Relaxed surfaces of Th3As4 (Pnma)

Miller indices refer to the conventional cell with roughly a = 12.4 Å, b = 4.2 Å, c = 14.7 Å. A slab's termination, or an adsorbate's site, needn't be the most stable one. Unless it was free, the lattice is the bulk crystal's, which may come from another functional.

A (100) slab (16 As and 12 Th atoms), relaxed in r2SCAN+rVV10:
28
Lattice="4.2475 0 0 0 15.0899 0 0 0 27.6681" pbc="T T F"
As 3.186 3.057 8.049
Th 1.062 5.047 8.422
As 3.186 7.093 9.026
Th 1.062 1.56 9.672
As 1.062 13.853 9.851
Th 1.062 9.012 10.169
As 3.186 10.687 10.835
As 1.062 4.246 11.111
As 3.186 1.491 11.743
Th 3.186 13.586 11.762
Th 3.186 6.035 11.961
As 1.062 7.899 12.901
As 1.062 12.043 13.331
Th 1.062 2.472 13.727
Th 3.186 10.017 13.941
As 3.186 4.498 14.337
As 3.186 0.354 14.767
Th 1.062 13.579 15.707
Th 1.062 6.041 15.906
As 1.062 9.036 15.925
As 3.186 11.791 16.557
As 1.062 3.142 16.833
Th 3.186 1.467 17.5
As 3.186 6.308 17.817
Th 3.186 9.104 17.996
As 1.062 14.638 18.642
Th 3.186 12.592 19.246
As 1.062 10.602 19.619

A (102) slab (32 As and 24 Th atoms), relaxed in r2SCAN+rVV10 with the first 29 atoms held:
56
Lattice="4.2475 0 0 0 27.9291 0 0 0 30.7039" pbc="T T F"
As 1.062 9.098 12.075
Th 3.186 3.876 12.311
As 3.186 21.496 12.44
Th 3.186 18.288 12.493
As 1.062 12.884 12.593
Th 3.186 24.491 12.828
As 3.186 27.363 12.923
Th 3.186 10.878 13.159
As 1.062 2.249 13.317
As 3.186 15.792 14.159
Th 1.062 7.163 14.317
As 1.062 18.607 14.553
Th 1.062 21.479 14.648
As 3.186 5.157 14.883
As 1.062 24.475 15.036
Th 1.062 27.683 14.982
Th 1.062 14.165 15.165
As 3.186 8.943 15.4
As 3.186 1.479 16.15
As 3.186 12.164 16.098
Th 1.062 3.658 16.377
Th 3.186 17.873 16.537
As 3.186 21.242 16.545
As 1.062 6.687 17.28
Th 1.062 10.056 17.287
Th 3.186 24.271 17.448
As 1.062 15.765 17.727
As 1.062 26.45 17.675
As 1.062 18.986 18.424
As 3.186 6.02 8.188
Th 1.062 4.215 8.872
As 3.186 2.17 9.748
Th 3.186 7.519 10.596
As 1.062 25.292 10.997
Th 1.062 0.222 11.087
As 1.062 16.716 11.069
As 1.062 5.693 11.416
Th 3.186 14.719 11.6
Th 3.186 13.871 18.65
As 3.186 3.476 18.744
Th 3.186 0.367 18.821
Th 3.186 6.465 19.167
As 1.062 22.973 19.156
As 3.186 9.356 19.32
Th 3.186 20.858 19.454
As 1.062 12.05 19.586
Th 1.062 17.246 20.699
Th 1.062 3.456 20.815
As 1.062 0.494 21.054
As 1.062 6.351 21.293
Th 1.062 9.426 21.339
As 3.186 15.012 21.419
As 3.186 18.898 21.605
As 3.186 1.43 21.859
Th 1.062 13.102 22.175
As 3.186 11.062 22.695
